Relaxed structures from a DFT study of SiH3N(CH3)2 adsorbed on Ni-terminated δ-Ni2Si(100) (axes b < a < c) precovered with 1.3 iPr-amd per nm²

They can include metastable forms and reference structures, such as a clean host or a free molecule. Learned potentials proposed many of the starting structures, and made any amorphous part.

A slab (C18H43N5Ni72Si37), relaxed in rev-vdW-DF2 with the first 48 atoms held:
175
Lattice="13.1821 0 0 -5.6624 11.904 0 0 0 27.5" pbc="T T F"
Ni -0.02 1.707 6
Ni 10.021 3.691 6
Ni 6.881 5.675 6
Ni 3.74 7.659 6
Ni 0.599 9.643 6
Ni -2.542 11.627 6
Ni 4.464 1.849 6.646
Ni 1.323 3.833 6.646
Ni -1.818 5.817 6.646
Ni 8.223 7.801 6.646
Ni 5.083 9.785 6.646
Ni 1.942 11.769 6.646
Si 8.826 1.8 6.872
Si 5.686 3.784 6.872
Si 2.545 5.768 6.872
Si -0.596 7.752 6.872
Si -3.737 9.736 6.872
Si 6.305 11.72 6.872
Si 2.235 1.8 7.232
Si -0.905 3.784 7.232
Si 9.136 5.768 7.232
Si 5.995 7.752 7.232
Si 2.854 9.736 7.232
Si -0.286 11.72 7.232
Ni 11.055 1.849 7.459
Ni 7.914 3.833 7.459
Ni 4.773 5.817 7.459
Ni 1.632 7.801 7.459
Ni -1.508 9.785 7.459
Ni -4.649 11.769 7.459
Ni 6.571 1.707 8.104
Ni 3.43 3.691 8.104
Ni 0.289 5.675 8.104
Ni -2.851 7.659 8.104
Ni 7.19 9.643 8.104
Ni 4.049 11.627 8.104
Ni 3.47 0.277 8.508
Ni 0.33 2.261 8.508
Ni 10.371 4.245 8.508
Ni 7.23 6.229 8.508
Ni 4.09 8.213 8.508
Ni 0.949 10.197 8.508
Ni 12.169 0.135 9.154
Ni 9.028 2.119 9.154
Ni 5.887 4.103 9.154
Ni 2.747 6.087 9.154
Ni -0.394 8.071 9.154
Ni -3.535 10.055 9.154
Si 7.81 0.181 9.335
Si 4.672 2.169 9.329
Si 1.523 4.17 9.356
Si -1.631 6.134 9.372
Si 8.424 8.104 9.371
Si 5.285 10.098 9.359
Si 1.176 0.159 9.772
Si 11.236 2.138 9.79
Si 8.097 4.131 9.76
Si 4.934 6.077 9.807
Si 1.818 8.069 9.767
Si -1.326 10.071 9.764
Ni 5.561 0.102 9.914
Ni 2.422 2.107 9.871
Ni -0.725 4.081 9.918
Ni 6.176 8.027 9.929
Ni 3.041 10.024 9.92
Ni 9.312 6.043 10.005
Ni 10.049 0.237 10.53
Ni 6.895 2.21 10.507
Ni 7.503 10.14 10.531
Ni 3.76 4.158 10.604
Ni 0.571 6.176 10.563
Ni -2.531 8.158 10.561
Ni 0.039 1.825 11.038
Ni 3.81 7.735 11.026
Ni 0.64 9.685 11.026
Ni -2.522 11.714 11.006
Ni 10.081 3.768 11.063
Ni 6.872 5.723 11.081
Ni 4.459 1.833 11.557
Ni 1.326 3.881 11.585
Ni -1.859 5.821 11.631
Ni 8.213 7.698 11.619
Ni 5.088 9.771 11.605
Ni 1.927 11.731 11.563
Si -3.797 9.699 12.02
Si 8.802 1.708 12.147
Ni 7.905 3.801 12.096
Ni 1.658 7.747 12.112
Si 2.232 1.81 12.152
Ni 11.07 1.817 12.206
Si 5.628 3.729 12.239
Ni 4.691 5.802 12.249
Si -0.638 7.726 12.169
Si 2.859 9.725 12.245
Ni -1.516 9.823 12.151
Si -0.278 11.733 12.244
Ni -4.693 11.774 12.166
Si -0.915 3.807 12.255
Si 5.987 7.726 12.268
Si 6.244 11.63 12.362
Si 2.469 5.629 12.634
Si 9.19 5.76 12.585
Ni 6.569 1.681 12.86
Ni 7.21 9.595 12.9
Ni 4.008 11.599 12.908
Ni 0.182 5.702 13.006
Ni -2.852 7.795 12.951
Ni 3.417 3.568 13.061
H 8.634 3.602 13.965
H 2.099 7.728 14.23
N 9.182 5.498 14.445
N 1.726 5.714 14.391
H -2.45 10.425 14.453
H 2.038 0.766 14.611
H 8.266 9.876 14.732
H 4.465 1.555 14.809
N -3.24 7.659 14.816
N 2.631 3.609 14.858
C 8.803 4.15 14.923
H 10.854 3.454 14.979
H 6.698 4.656 15.077
C 1.973 7.026 15.088
C 1.812 4.572 15.195
H 4.109 6.646 15.186
H 0.725 1.741 15.293
C 9.492 6.507 15.296
H -1.221 9.441 15.28
H -0.144 7.414 15.386
C -2.219 9.887 15.386
C 1.734 1.351 15.494
H 9.669 2.304 15.633
H 7.114 3.011 15.604
C 9.939 3.371 15.588
C 7.446 4.062 15.626
C -3.272 8.834 15.715
C 8.5 9.441 15.733
C 4.175 1.931 15.803
C 2.746 2.46 15.795
C 3.299 7.003 15.843
C 0.812 7.588 15.906
H 7.008 0.424 16.022
H 0.953 8.675 16.007
H 7.731 8.692 15.97
H 4.883 2.722 16.091
H 0.031 5.153 16.229
H 3.553 8.019 16.18
H -2.184 10.628 16.201
H 1.678 0.658 16.348
C 0.901 4.512 16.401
H 4.261 1.104 16.523
H -4.754 10.264 16.46
H 0.538 3.493 16.579
H 10.172 3.701 16.613
H 7.45 4.39 16.675
H 3.256 6.351 16.731
H -3.045 8.494 16.739
H 2.547 2.843 16.81
C 9.328 6.322 16.789
H 0.754 7.166 16.92
H 9.122 5.289 17.057
H 8.504 6.94 17.177
H 1.411 4.853 17.318
H -2.934 6.627 17.309
Si 7.533 0.074 17.388
H 8.978 0.445 17.426
H 1.677 10.51 17.582
H 6.36 2.968 18.638
N 6.768 0.87 18.719
H 8.086 2.51 18.687
H 4.643 1.039 18.866
H -0.362 11.285 18.966
C 7.087 2.245 19.061
C 5.489 0.428 19.242
H 7.089 2.378 20.159
H 5.478 0.496 20.346

A slab (C16H34N4Ni72Si36), relaxed in rev-vdW-DF2 with the first 48 atoms held:
162
Lattice="13.1821 0 0 -5.6624 11.904 0 0 0 27.5" pbc="T T F"
Ni -0.02 1.707 6
Ni 10.021 3.691 6
Ni 6.881 5.675 6
Ni 3.74 7.659 6
Ni 0.599 9.643 6
Ni -2.542 11.627 6
Ni 4.464 1.849 6.646
Ni 1.323 3.833 6.646
Ni -1.818 5.817 6.646
Ni 8.223 7.801 6.646
Ni 5.083 9.785 6.646
Ni 1.942 11.769 6.646
Si 8.826 1.8 6.872
Si 5.686 3.784 6.872
Si 2.545 5.768 6.872
Si -0.596 7.752 6.872
Si -3.737 9.736 6.872
Si 6.305 11.72 6.872
Si 2.235 1.8 7.232
Si -0.905 3.784 7.232
Si 9.136 5.768 7.232
Si 5.995 7.752 7.232
Si 2.854 9.736 7.232
Si -0.286 11.72 7.232
Ni 11.055 1.849 7.459
Ni 7.914 3.833 7.459
Ni 4.773 5.817 7.459
Ni 1.632 7.801 7.459
Ni -1.508 9.785 7.459
Ni -4.649 11.769 7.459
Ni 6.571 1.707 8.104
Ni 3.43 3.691 8.104
Ni 0.289 5.675 8.104
Ni -2.851 7.659 8.104
Ni 7.19 9.643 8.104
Ni 4.049 11.627 8.104
Ni 3.47 0.277 8.508
Ni 0.33 2.261 8.508
Ni 10.371 4.245 8.508
Ni 7.23 6.229 8.508
Ni 4.09 8.213 8.508
Ni 0.949 10.197 8.508
Ni 12.169 0.135 9.154
Ni 9.028 2.119 9.154
Ni 5.887 4.103 9.154
Ni 2.747 6.087 9.154
Ni -0.394 8.071 9.154
Ni -3.535 10.055 9.154
Si 7.8 0.172 9.273
Si 4.666 2.172 9.338
Si 1.523 4.148 9.313
Si 8.422 8.117 9.34
Si 5.291 10.104 9.346
Si -1.61 6.162 9.426
Si 1.194 0.142 9.789
Si 11.228 2.13 9.784
Si 8.095 4.113 9.786
Si 4.95 6.1 9.783
Si 1.784 8.064 9.796
Si -1.33 10.046 9.787
Ni 5.549 0.111 9.884
Ni 2.426 2.078 9.902
Ni -0.732 4.085 9.906
Ni 9.326 6.055 9.932
Ni 6.168 8.042 9.919
Ni 3.046 10.014 9.884
Ni 3.76 4.188 10.528
Ni -2.585 8.186 10.534
Ni 7.506 10.157 10.527
Ni 10.039 0.211 10.587
Ni 6.874 2.21 10.583
Ni 0.624 6.123 10.589
Ni 0.016 1.774 11.02
Ni 6.922 5.733 11.025
Ni 0.659 9.74 10.999
Ni 10.085 3.792 11.058
Ni 3.735 7.69 11.067
Ni -2.515 11.619 11.081
Ni 1.319 3.798 11.529
Ni 1.936 11.757 11.473
Ni 4.477 1.785 11.577
Ni 8.19 7.787 11.565
Ni 5.022 9.77 11.584
Ni -1.761 5.881 11.685
Si 8.812 1.769 12.062
Si 2.234 1.764 12.214
Ni 11.064 1.844 12.203
Si 5.649 3.645 12.226
Si -0.891 3.804 12.214
Ni 7.904 3.831 12.205
Si 2.512 5.739 12.162
Ni 4.781 5.758 12.197
Si 5.969 7.736 12.241
Ni 1.504 7.808 12.195
Ni -1.444 9.644 12.202
Si -3.757 9.705 12.231
Si 2.803 9.728 12.199
Si -0.272 11.667 12.194
Ni -4.717 11.756 12.207
Si 9.144 5.769 12.259
Si 6.189 11.628 12.251
Ni 3.395 3.657 12.86
Ni -2.944 7.666 12.898
Ni 7.164 9.606 12.871
Ni 6.697 1.573 13.025
Si -0.642 7.602 13.023
Ni 3.874 11.674 13.032
Ni 0.383 5.557 13.056
H 4.278 1.957 14.549
H 0.511 2.821 14.466
H 4.952 9.454 14.516
H -1.002 9.717 14.457
H 2.689 4.149 14.714
N 7.096 1.296 14.894
H 5.854 3.878 14.948
N -0.54 7.777 14.861
N 3.422 11.859 14.897
N 0.333 5.64 14.99
H 6.277 11.576 14.985
H 4.619 0.358 15.23
H 3.393 9.177 15.326
H 1.199 9.864 15.336
C 4.659 1.437 15.442
H -0.91 3.264 15.447
C -0.836 9.129 15.39
C 8.189 0.774 15.488
C 0.188 3.18 15.453
H -2.966 8.771 15.545
C 4.395 9.616 15.45
C -0.105 6.731 15.606
C 2.363 4.442 15.742
C 6.076 1.886 15.808
C 0.838 4.516 15.808
C 4.319 11.099 15.818
C 6.16 3.414 15.899
C 5.721 11.706 15.927
H 2.832 5.413 15.961
H 11.351 0.88 16.14
H 7.182 3.758 16.115
C -2.166 9.241 16.142
C 0.373 9.787 16.06
H 0.476 2.421 16.197
H 3.978 1.653 16.282
H 4.916 9.071 16.254
H -2.426 10.304 16.264
H 2.746 3.684 16.44
H 0.112 10.807 16.376
H 5.489 3.787 16.689
H 6.291 11.205 16.726
H 6.247 1.477 16.815
H 3.864 11.114 16.819
C 8.46 1.175 16.942
H 0.582 4.706 16.861
H 0.74 9.246 16.944
H 9.535 1.184 17.145
H 8.091 2.185 17.139
C -0.162 6.808 17.116
H -2.165 8.778 17.138
H -0.815 6.016 17.512
H -0.557 7.761 17.459
H 0.836 6.674 17.561
H 7.987 0.496 17.67
